Relaxed structures: Fm-3m Cu(100) on Cmcm La3TaO7(100)

9 cells of Cu(100) on 1 of La3TaO7(100), with [01-1] along [010]; the film is strained by +2.3% and −0.6% in the plane and −1.2% along its normal. The learned potential PET-MAD placed the film on the substrate, for up to three pairs of terminations. DFT then relaxed up to 6 Å on each side of the interface, with the rest of the substrate held and the rest of the film rigid, and the same atoms of each slab alone.

The strained slab of Fm-3m Cu(100) alone (Cu63), relaxed in r2SCAN+rVV10:
63
Lattice="7.5291 0 0 0 7.7489 0 0 0 24" pbc="T T F"
Cu 2.441 0.993 6.755
Cu 4.95 0.992 6.755
Cu 7.46 0.993 6.755
Cu 2.441 3.576 6.755
Cu 4.95 3.576 6.755
Cu 7.46 3.576 6.755
Cu 2.441 6.159 6.755
Cu 4.95 6.158 6.755
Cu 7.46 6.159 6.755
Cu 1.186 2.284 8.461
Cu 3.696 2.284 8.461
Cu 6.205 2.284 8.461
Cu 1.186 4.867 8.461
Cu 3.695 4.867 8.461
Cu 6.205 4.867 8.461
Cu 1.186 7.45 8.461
Cu 3.695 7.45 8.461
Cu 6.205 7.45 8.461
Cu 2.441 0.993 10.224
Cu 4.95 0.993 10.224
Cu 7.46 0.993 10.224
Cu 2.441 3.576 10.224
Cu 4.95 3.576 10.224
Cu 7.46 3.576 10.224
Cu 2.441 6.159 10.224
Cu 4.95 6.159 10.224
Cu 7.46 6.159 10.224
Cu 1.186 2.284 12.001
Cu 3.695 2.284 12.001
Cu 6.205 2.284 12.001
Cu 1.186 4.867 12.001
Cu 3.695 4.867 12.001
Cu 6.205 4.867 12.001
Cu 1.186 7.45 12.001
Cu 3.695 7.45 12.001
Cu 6.205 7.45 12.001
Cu 2.441 0.993 13.731
Cu 4.951 0.993 13.731
Cu 7.46 0.993 13.731
Cu 2.441 3.576 13.731
Cu 4.951 3.576 13.731
Cu 7.46 3.576 13.731
Cu 2.441 6.159 13.731
Cu 4.951 6.159 13.731
Cu 7.46 6.159 13.731
Cu 1.185 2.283 15.489
Cu 3.695 2.283 15.489
Cu 6.205 2.283 15.489
Cu 1.185 4.866 15.489
Cu 3.695 4.866 15.489
Cu 6.205 4.866 15.489
Cu 1.185 7.448 15.489
Cu 3.695 7.448 15.489
Cu 6.205 7.448 15.489
Cu 2.441 0.991 17.185
Cu 4.95 0.991 17.185
Cu 7.46 0.991 17.185
Cu 2.441 3.574 17.185
Cu 4.95 3.574 17.185
Cu 7.46 3.574 17.185
Cu 2.441 6.157 17.185
Cu 4.95 6.157 17.185
Cu 7.46 6.157 17.185
